Relaxed surfaces of MoZrCo2Si2 (Pmn21)

Miller indices refer to the conventional cell with roughly a = 3.6 Å, b = 6.2 Å, c = 7.0 Å. A slab's termination, or an adsorbate's site, needn't be the most stable one. Unless it was free, the lattice is the bulk crystal's, which may come from another functional.

A (120) slab with N added as an adsorbate (12 Co, 6 Mo, 1 N, 12 Si and 6 Zr atoms), relaxed in RPBE with the first 18 atoms held:
37
Lattice="7.1566 0 0 0 9.7 0 0 0 21.3744" pbc="T T F"
Si 6.246 7.142 6.289
Si 4.456 2.102 6.422
Zr 5.764 4.493 6.503
Mo 4.872 9.346 6.939
Co 6.655 1.722 7.063
Co 4.063 6.496 7.078
Co 3.144 3.98 7.204
Co 0.38 8.792 7.199
Zr 2.133 1.179 7.499
Si 0.852 3.554 7.541
Mo 1.234 6.082 7.599
Si 2.635 8.205 7.569
Si 6.441 0.263 8.79
Si 4.477 4.991 8.778
Mo 4.936 2.451 9
Zr 5.872 7.271 9.02
Co 6.697 4.457 9.334
Co 4.04 9.229 9.284
Co 0.488 2.022 9.532
Co 3.116 6.803 9.577
Mo 1.366 8.802 9.859
Zr 2.299 3.993 10.008
Si 2.897 1.319 10.137
Si 0.883 6.263 10.092
Si 6.255 3.009 11.215
Mo 4.95 5.268 11.24
Zr 5.723 0.371 11.368
Si 4.453 7.738 11.362
Co 3.918 2.642 11.736
Co 6.73 7.248 11.67
Co 0.309 4.821 11.822
Co 3.051 9.503 11.817
Mo 1.202 1.707 11.956
N 3.458 4.543 12.229
Zr 2.306 6.544 12.333
Si 0.878 8.976 12.465
Si 1.985 3.82 12.976

A (120) slab with N added as an adsorbate (12 Co, 6 Mo, 1 N, 12 Si and 6 Zr atoms), relaxed in RPBE with the first 18 atoms held:
37
Lattice="7.1566 0 0 0 9.7 0 0 0 21.3744" pbc="T T F"
Si 6.246 7.142 6.289
Si 4.456 2.102 6.422
Zr 5.764 4.493 6.503
Mo 4.872 9.346 6.939
Co 6.655 1.722 7.063
Co 4.063 6.496 7.078
Co 3.144 3.98 7.204
Co 0.38 8.792 7.199
Zr 2.133 1.179 7.499
Si 0.852 3.554 7.541
Mo 1.234 6.082 7.599
Si 2.635 8.205 7.569
Si 6.441 0.263 8.79
Si 4.477 4.991 8.778
Mo 4.936 2.451 9
Zr 5.872 7.271 9.02
Co 6.697 4.457 9.334
Co 4.04 9.229 9.284
Co 0.484 2.025 9.534
Co 3.154 6.753 9.575
Zr 2.278 3.962 9.848
Mo 1.357 8.803 9.877
Si 2.848 1.304 10.078
Si 0.916 6.268 10.114
Si 6.281 3.028 11.237
Si 4.405 7.799 11.269
Zr 5.758 0.396 11.374
Mo 4.83 5.222 11.451
Co 3.996 2.484 11.647
Co 6.742 7.275 11.768
Co 3.088 9.592 11.822
Co 0.392 4.837 11.937
Mo 1.331 1.909 11.975
Zr 2.262 6.787 12.385
Si 0.906 9.164 12.48
Si 2.632 4.095 12.604
N 6.172 5.818 12.669

A (120) slab (12 Co, 6 Mo, 12 Si and 6 Zr atoms), relaxed in RPBE with the first 18 atoms held:
36
Lattice="7.1566 0 0 0 9.7 0 0 0 21.3744" pbc="T T F"
Si 6.246 7.142 6.289
Si 4.456 2.102 6.422
Zr 5.764 4.493 6.503
Mo 4.872 9.346 6.939
Co 6.655 1.722 7.063
Co 4.063 6.496 7.078
Co 3.144 3.98 7.204
Co 0.38 8.792 7.199
Zr 2.133 1.179 7.499
Si 0.852 3.554 7.541
Mo 1.234 6.082 7.599
Si 2.635 8.205 7.569
Si 6.441 0.263 8.79
Si 4.477 4.991 8.778
Mo 4.936 2.451 9
Zr 5.872 7.271 9.02
Co 6.697 4.457 9.334
Co 4.04 9.229 9.284
Co 3.119 6.801 9.54
Co 0.463 2.028 9.593
Zr 2.294 3.986 9.855
Mo 1.357 8.806 9.876
Si 2.863 1.295 10.085
Si 0.899 6.266 10.096
Si 6.212 3.053 11.306
Mo 4.812 5.176 11.276
Si 4.43 7.704 11.335
Zr 5.711 0.379 11.376
Co 3.957 2.464 11.678
Co 6.721 7.278 11.671
Co 0.485 4.762 11.799
Co 3.076 9.536 11.813
Mo 1.293 1.91 11.936
Zr 2.185 6.765 12.372
Si 0.877 9.155 12.454
Si 2.668 4.116 12.585

A (112) slab (16 Co, 8 Mo, 16 Si and 8 Zr atoms), relaxed in RPBE with the first 24 atoms held:
48
Lattice="7.3097 0 0 -3.6015 9.5749 0 0 0 23.4005" pbc="T T F"
Si 2.8 4.898 9.907
Co 1.557 9.163 9.877
Si 0.218 7.312 10.038
Zr -2.377 6.542 10.181
Zr -0.404 1.688 10.256
Co 2.348 2.681 10.435
Co 4.826 3.807 10.517
Mo 0.293 4.759 10.679
Mo -1.22 9.435 10.804
Si 4.311 1.636 11.037
Si 3.583 8.685 11.033
Co 2.18 6.836 11.146
Si 0.946 2.786 12.285
Co -0.297 7.05 12.254
Si -1.636 5.199 12.415
Zr 3.079 4.429 12.558
Zr 1.45 9.15 12.633
Co 0.494 0.568 12.812
Co 2.972 1.694 12.894
Mo 5.749 2.646 13.056
Mo 4.236 7.322 13.181
Si 1.729 6.573 13.41
Si -1.145 9.098 13.414
Co 0.326 4.723 13.523
Si 4.611 6.942 7.479
Si 2.035 9.502 7.64
Co -0.343 1.799 7.733
Zr -0.515 8.593 7.826
Zr 1.469 3.897 7.861
Co 4.144 4.841 8.14
Co -0.575 6.009 8.183
Si -1.186 3.791 8.534
Mo 2.163 6.942 8.454
Si 1.746 1.259 8.59
Mo 4.196 1.943 8.574
Co -3.274 8.908 8.67
Si 6.502 0.568 14.818
Co 5.237 4.975 14.752
Zr 1.27 2.293 14.94
Si 3.809 3.144 14.888
Mo 4.022 0.65 15.068
Zr -0.297 7.146 15.104
Co 2.372 7.961 15.127
Co -2.469 8.978 15.204
Mo 2.396 5.249 15.349
Co 5.981 2.676 15.523
Si 4.312 6.85 15.759
Si 0.014 4.534 15.884

A (112) slab (16 Co, 8 Mo, 16 Si and 8 Zr atoms), relaxed in RPBE with the first 27 atoms held:
48
Lattice="7.3097 0 0 -3.6015 9.5749 0 0 0 23.4005" pbc="T T F"
Si 4.611 6.942 6.229
Si 2.035 9.502 6.39
Co -0.343 1.799 6.483
Zr 1.469 3.897 6.611
Zr -0.515 8.593 6.576
Co 4.144 4.841 6.89
Co -0.575 6.009 6.933
Mo 2.163 6.942 7.204
Si 1.746 1.259 7.34
Mo 4.196 1.943 7.324
Si -1.186 3.791 7.284
Co -3.274 8.908 7.42
Co 1.557 9.163 8.627
Si 2.8 4.898 8.657
Si 0.218 7.312 8.788
Zr -2.377 6.542 8.931
Zr -0.404 1.688 9.006
Co 2.348 2.681 9.185
Co 4.826 3.807 9.267
Mo 0.293 4.759 9.429
Mo -1.22 9.435 9.554
Si 4.311 1.636 9.787
Si 3.583 8.685 9.783
Co 2.18 6.836 9.896
Si 0.946 2.786 11.035
Co -0.297 7.05 11.004
Si -1.636 5.199 11.165
Zr 3.1 4.406 11.335
Zr 1.506 9.212 11.433
Co 0.477 0.572 11.607
Co 2.964 1.699 11.655
Mo 5.745 2.646 11.854
Mo 4.267 7.32 11.87
Si 1.698 6.562 12.077
Si -1.136 9.066 12.086
Co 0.306 4.702 12.267
Co 5.228 4.984 13.501
Si 6.499 0.577 13.665
Zr 1.26 2.311 13.698
Si 3.804 3.149 13.683
Mo 3.984 0.646 13.807
Zr -0.283 7.161 13.832
Co 2.382 7.948 13.836
Co -2.436 8.991 13.918
Mo 2.39 5.287 14.062
Co 5.979 2.698 14.299
Si 4.33 6.873 14.467
Si 0.013 4.558 14.632

A (112) slab (16 Co, 8 Mo, 16 Si and 8 Zr atoms), relaxed in RPBE with the first 27 atoms held:
48
Lattice="7.3097 0 0 -3.6015 9.5749 0 0 0 23.4005" pbc="T T F"
Si 0.014 4.534 6.267
Si 4.312 6.85 6.392
Co 5.981 2.676 6.628
Mo 2.396 5.249 6.801
Co -2.469 8.978 6.946
Zr -0.297 7.146 7.047
Co 2.372 7.961 7.024
Mo 4.022 0.65 7.083
Zr 1.27 2.293 7.211
Si 6.502 0.568 7.332
Si 3.809 3.144 7.263
Co 5.237 4.975 7.399
Co 0.326 4.723 8.627
Si 1.729 6.573 8.74
Si -1.145 9.098 8.736
Mo 4.236 7.322 8.969
Mo 5.749 2.646 9.095
Co 0.494 0.568 9.338
Co 2.972 1.694 9.256
Zr 1.45 9.15 9.517
Zr 3.079 4.429 9.592
Si -1.636 5.199 9.735
Si 0.946 2.786 9.866
Co -0.297 7.05 9.896
Co 2.18 6.836 11.004
Si 4.311 1.636 11.113
Si 3.583 8.685 11.117
Mo -1.229 9.455 11.406
Mo 0.27 4.745 11.501
Co 2.33 2.668 11.734
Co 4.853 3.801 11.676
Zr -0.385 1.722 11.958
Zr -2.37 6.524 11.966
Si 0.202 7.352 12.067
Si 2.763 4.87 12.217
Co 1.575 9.165 12.265
Co -3.27 8.905 13.494
Si 1.751 1.258 13.615
Mo 4.199 1.928 13.587
Si -1.205 3.789 13.684
Mo 2.149 6.936 13.67
Co -0.575 6.011 13.95
Co 4.11 4.844 14.004
Zr 1.469 3.908 14.301
Zr -0.51 8.576 14.323
Co -0.344 1.796 14.462
Si 2.037 9.491 14.508
Si 4.6 6.938 14.664

A (112) slab with N added as an adsorbate (16 Co, 8 Mo, 1 N, 16 Si and 8 Zr atoms), relaxed in RPBE with the first 27 atoms held:
49
Lattice="7.3097 0 0 -3.6015 9.5749 0 0 0 23.4005" pbc="T T F"
Si 4.611 6.942 6.229
Si 2.035 9.502 6.39
Co -0.343 1.799 6.483
Zr 1.469 3.897 6.611
Zr -0.515 8.593 6.576
Co 4.144 4.841 6.89
Co -0.575 6.009 6.933
Mo 2.163 6.942 7.204
Si 1.746 1.259 7.34
Mo 4.196 1.943 7.324
Si -1.186 3.791 7.284
Co -3.274 8.908 7.42
Co 1.557 9.163 8.627
Si 2.8 4.898 8.657
Si 0.218 7.312 8.788
Zr -2.377 6.542 8.931
Zr -0.404 1.688 9.006
Co 2.348 2.681 9.185
Co 4.826 3.807 9.267
Mo 0.293 4.759 9.429
Mo -1.22 9.435 9.554
Si 4.311 1.636 9.787
Si 3.583 8.685 9.783
Co 2.18 6.836 9.896
Si 0.946 2.786 11.035
Co -0.297 7.05 11.004
Si -1.636 5.199 11.165
Zr 3.085 4.421 11.313
Zr 1.494 9.185 11.395
Co 0.494 0.574 11.595
Co 2.959 1.687 11.664
Mo 5.748 2.642 11.842
Mo 4.253 7.323 11.875
Si 1.689 6.568 12.091
Si -1.144 9.045 12.062
Co 0.301 4.71 12.261
Co 5.226 5.008 13.48
Si 6.488 0.602 13.563
Si 3.822 3.187 13.608
Zr 1.306 2.265 13.815
Zr -0.292 7.139 13.839
Co 2.338 8.017 13.805
Mo 3.879 0.687 13.968
Mo 2.389 5.255 14.049
Co -2.429 9.032 13.987
Co 5.964 2.689 14.258
Si 4.269 6.887 14.448
Si -0.007 4.553 14.606
N 2.317 0.572 14.928

A (112) slab with N added as an adsorbate (16 Co, 8 Mo, 1 N, 16 Si and 8 Zr atoms), relaxed in RPBE with the first 27 atoms held:
49
Lattice="7.3097 0 0 -3.6015 9.5749 0 0 0 23.4005" pbc="T T F"
Si 0.014 4.534 6.267
Si 4.312 6.85 6.392
Co 5.981 2.676 6.628
Mo 2.396 5.249 6.801
Co -2.469 8.978 6.946
Zr -0.297 7.146 7.047
Co 2.372 7.961 7.024
Mo 4.022 0.65 7.083
Zr 1.27 2.293 7.211
Si 6.502 0.568 7.332
Si 3.809 3.144 7.263
Co 5.237 4.975 7.399
Co 0.326 4.723 8.627
Si 1.729 6.573 8.74
Si -1.145 9.098 8.736
Mo 4.236 7.322 8.969
Mo 5.749 2.646 9.095
Co 0.494 0.568 9.338
Co 2.972 1.694 9.256
Zr 1.45 9.15 9.517
Zr 3.079 4.429 9.592
Si -1.636 5.199 9.735
Si 0.946 2.786 9.866
Co -0.297 7.05 9.896
Co 2.18 6.836 11.004
Si 4.311 1.636 11.113
Si 3.583 8.685 11.117
Mo -1.221 9.474 11.41
Mo 0.271 4.768 11.47
Co 2.337 2.69 11.725
Co 4.859 3.801 11.657
Zr -2.372 6.533 11.933
Zr -0.381 1.712 11.954
Si 0.206 7.368 12.067
Si 2.766 4.884 12.243
Co 1.582 9.17 12.262
Co -3.231 8.931 13.497
Si 1.758 1.312 13.624
Mo 4.199 1.968 13.574
Si -1.148 3.793 13.638
Mo 2.165 6.952 13.773
Co 4.202 4.862 13.974
Co -0.521 6.002 13.989
Zr -0.501 8.647 14.32
Zr 1.514 3.986 14.423
Si 5.671 0.02 14.46
Co -0.293 1.845 14.474
Si 4.673 6.97 14.626
N 1.07 6.002 14.967

A (112) slab with N added as an adsorbate (16 Co, 8 Mo, 1 N, 16 Si and 8 Zr atoms), relaxed in RPBE with the first 27 atoms held:
49
Lattice="7.3097 0 0 -3.6015 9.5749 0 0 0 23.4005" pbc="T T F"
Si 4.611 6.942 6.229
Si 2.035 9.502 6.39
Co -0.343 1.799 6.483
Zr 1.469 3.897 6.611
Zr -0.515 8.593 6.576
Co 4.144 4.841 6.89
Co -0.575 6.009 6.933
Mo 2.163 6.942 7.204
Si 1.746 1.259 7.34
Mo 4.196 1.943 7.324
Si -1.186 3.791 7.284
Co -3.274 8.908 7.42
Co 1.557 9.163 8.627
Si 2.8 4.898 8.657
Si 0.218 7.312 8.788
Zr -2.377 6.542 8.931
Zr -0.404 1.688 9.006
Co 2.348 2.681 9.185
Co 4.826 3.807 9.267
Mo 0.293 4.759 9.429
Mo -1.22 9.435 9.554
Si 4.311 1.636 9.787
Si 3.583 8.685 9.783
Co 2.18 6.836 9.896
Si 0.946 2.786 11.035
Co -0.297 7.05 11.004
Si -1.636 5.199 11.165
Zr 3.095 4.408 11.337
Zr 1.512 9.189 11.417
Co 0.484 0.572 11.618
Co 2.968 1.69 11.67
Mo 5.751 2.656 11.849
Mo 4.274 7.316 11.85
Si -1.139 9.047 12.043
Si 1.678 6.56 12.092
Co 0.299 4.708 12.274
Co 5.219 5.004 13.491
Si 6.527 0.624 13.642
Zr 1.276 2.372 13.693
Si 3.821 3.15 13.691
Co 2.368 8.033 13.783
Zr -0.266 7.21 13.92
Mo 3.914 0.578 13.955
Co -2.368 9.019 13.988
Mo 2.38 5.252 14.062
Co 5.992 2.718 14.273
Si 4.252 6.872 14.388
Si -0.002 4.585 14.638
N -0.843 9.253 15.033

A (011) slab (8 Co, 4 Mo, 8 Si and 4 Zr atoms), relaxed in RPBE with the first 12 atoms held:
24
Lattice="3.6814 0 0 0 9.5444 0 0 0 23.0785" pbc="T T F"
Si 0 7.508 6.318
Mo 1.841 9.445 6.635
Mo 0 4.856 6.686
Si 0 1.642 7.016
Co 1.841 2.9 6.972
Co 1.841 6.953 7.543
Co 0 8.875 8.316
Si 1.841 4.641 8.35
Co 0 3.368 8.837
Zr 1.841 1.375 9.331
Zr 0 6.279 9.48
Si 1.841 8.259 9.593
Mo 1.841 4.165 10.988
Si 0 2.299 11.093
Mo 0 9.193 11.203
Co 1.841 7.001 11.577
Si 0 5.609 12.084
Co 1.841 1.638 12.327
Co 0 3.476 13.082
Si 1.841 8.803 13.094
Co 0 7.525 13.355
Zr 1.841 5.788 14.031
Zr 0 0.924 14.195
Si 1.841 2.953 14.314

A (011) slab (8 Co, 4 Mo, 8 Si and 4 Zr atoms), relaxed in RPBE with the first 12 atoms held:
24
Lattice="3.6814 0 0 0 9.5444 0 0 0 23.0785" pbc="T T F"
Si 1.841 2.978 6.299
Zr 0 0.96 6.379
Zr 1.841 5.804 6.528
Co 0 7.552 7.172
Si 1.841 8.83 7.437
Co 0 3.509 7.513
Co 1.841 1.65 8.28
Si 0 5.687 8.492
Co 1.841 7.031 8.944
Mo 0 9.163 9.344
Si 0 2.292 9.482
Mo 1.841 4.171 9.593
Si 1.841 8.292 10.97
Zr 0 6.31 11.072
Zr 1.841 1.416 11.344
Co 0 3.349 11.712
Si 1.841 4.683 12.122
Co 0 8.854 12.289
Co 1.841 6.967 13.02
Si 0 1.7 13.641
Co 1.841 2.989 13.591
Mo 0 4.845 13.839
Mo 1.841 9.463 13.955
Si 0 7.503 14.264

A (011) slab with N added as an adsorbate (16 Co, 8 Mo, 1 N, 16 Si and 8 Zr atoms), relaxed in RPBE with the first 24 atoms held:
49
Lattice="7.3628 0 0 0 9.5444 0 0 0 23.0785" pbc="T T F"
Si 0 7.508 6.318
Si 3.681 7.508 6.318
Mo 1.841 9.445 6.635
Mo 5.522 9.445 6.635
Mo 0 4.856 6.686
Mo 3.681 4.856 6.686
Si 0 1.642 7.016
Si 3.681 1.642 7.016
Co 1.841 2.9 6.972
Co 5.522 2.9 6.972
Co 1.841 6.953 7.543
Co 5.522 6.953 7.543
Co 0 8.875 8.316
Co 3.681 8.875 8.316
Si 1.841 4.641 8.35
Si 5.522 4.641 8.35
Co 0 3.368 8.837
Co 3.681 3.368 8.837
Zr 1.841 1.375 9.331
Zr 5.522 1.375 9.331
Zr 0 6.279 9.48
Zr 3.681 6.279 9.48
Si 1.841 8.259 9.593
Si 5.522 8.259 9.593
Mo 1.841 4.16 10.978
Mo 5.522 4.167 10.989
Si 3.692 2.298 11.104
Si 7.352 2.298 11.104
Mo 3.706 9.206 11.196
Mo 7.339 9.206 11.196
Co 1.841 6.991 11.571
Co 5.522 6.995 11.588
Si 0.005 5.608 12.092
Si 3.676 5.607 12.092
Co 1.841 1.631 12.267
Co 5.522 1.622 12.328
Si 1.841 8.814 12.99
Co 3.691 3.468 13.087
Co 7.353 3.469 13.087
Si 5.522 8.853 13.079
Co 3.689 7.555 13.365
Co 7.356 7.555 13.365
Zr 1.841 5.819 14.039
Zr 5.522 5.755 14.026
Si 5.522 2.9 14.317
Si 1.84 3.053 14.292
Zr 0.149 0.917 14.359
Zr 3.533 0.918 14.358
N 1.841 1.602 15.393

A (011) slab with N added as an adsorbate (16 Co, 8 Mo, 1 N, 16 Si and 8 Zr atoms), relaxed in RPBE with the first 24 atoms held:
49
Lattice="7.3628 0 0 0 9.5444 0 0 0 23.0785" pbc="T T F"
Si 1.841 2.978 6.299
Si 5.522 2.978 6.299
Zr 0 0.96 6.379
Zr 3.681 0.96 6.379
Zr 1.841 5.804 6.528
Zr 5.522 5.804 6.528
Co 0 7.552 7.172
Co 3.681 7.552 7.172
Si 1.841 8.83 7.437
Si 5.522 8.83 7.437
Co 0 3.509 7.513
Co 3.681 3.509 7.513
Co 1.841 1.65 8.28
Co 5.522 1.65 8.28
Si 0 5.687 8.492
Si 3.681 5.687 8.492
Co 1.841 7.031 8.944
Co 5.522 7.031 8.944
Mo 0 9.163 9.344
Mo 3.681 9.163 9.344
Si 0 2.292 9.482
Si 3.681 2.292 9.482
Mo 1.841 4.171 9.593
Mo 5.522 4.171 9.593
Si 1.84 8.283 10.954
Si 5.522 8.287 10.979
Zr 3.704 6.293 11.083
Zr 7.34 6.292 11.083
Zr 1.841 1.411 11.329
Zr 5.522 1.406 11.325
Co 3.716 3.356 11.75
Co 7.328 3.356 11.749
Si 1.841 4.589 12.027
Si 5.522 4.706 12.31
Co 0.004 8.858 12.268
Co 3.677 8.857 12.267
Co 1.841 7.043 12.982
Co 5.522 6.994 13.046
Si 3.699 1.62 13.546
Si 7.345 1.618 13.545
Co 1.84 2.858 13.645
Co 5.523 2.898 13.615
Mo 0.316 4.953 13.944
Mo 3.365 4.953 13.945
Mo 1.842 9.448 13.992
Mo 5.521 9.453 14.001
Si 0.017 7.556 14.266
Si 3.664 7.556 14.266
N 1.84 4.363 14.982

A (011) slab with N added as an adsorbate (16 Co, 8 Mo, 1 N, 16 Si and 8 Zr atoms), relaxed in RPBE with the first 24 atoms held:
49
Lattice="7.3628 0 0 0 9.5444 0 0 0 23.0785" pbc="T T F"
Si 0 7.508 6.318
Si 3.681 7.508 6.318
Mo 1.841 9.445 6.635
Mo 5.522 9.445 6.635
Mo 0 4.856 6.686
Mo 3.681 4.856 6.686
Si 0 1.642 7.016
Si 3.681 1.642 7.016
Co 1.841 2.9 6.972
Co 5.522 2.9 6.972
Co 1.841 6.953 7.543
Co 5.522 6.953 7.543
Co 0 8.875 8.316
Co 3.681 8.875 8.316
Si 1.841 4.641 8.35
Si 5.522 4.641 8.35
Co 0 3.368 8.837
Co 3.681 3.368 8.837
Zr 1.841 1.375 9.331
Zr 5.522 1.375 9.331
Zr 0 6.279 9.48
Zr 3.681 6.279 9.48
Si 1.841 8.259 9.593
Si 5.522 8.259 9.593
Mo 1.912 4.176 10.984
Mo 5.451 4.176 10.984
Si 0 2.337 11.086
Si 3.681 2.278 11.082
Mo 0 9.202 11.187
Mo 3.681 9.204 11.179
Co 1.837 7.003 11.584
Co 5.525 7.003 11.584
Si 0 5.613 12.037
Si 3.681 5.664 12.205
Co 1.836 1.644 12.31
Co 5.527 1.644 12.31
Si 1.857 8.835 13.015
Si 5.505 8.835 13.015
Co 3.681 3.445 13.067
Co 0 3.498 13.09
Co 0 7.616 13.362
Co 3.681 7.607 13.41
Zr 0 0.929 14.171
Zr 3.681 0.903 14.205
Zr 1.676 5.749 14.19
Zr 5.687 5.749 14.19
Si 1.851 2.928 14.29
Si 5.512 2.928 14.29
N 0 6.523 15.023
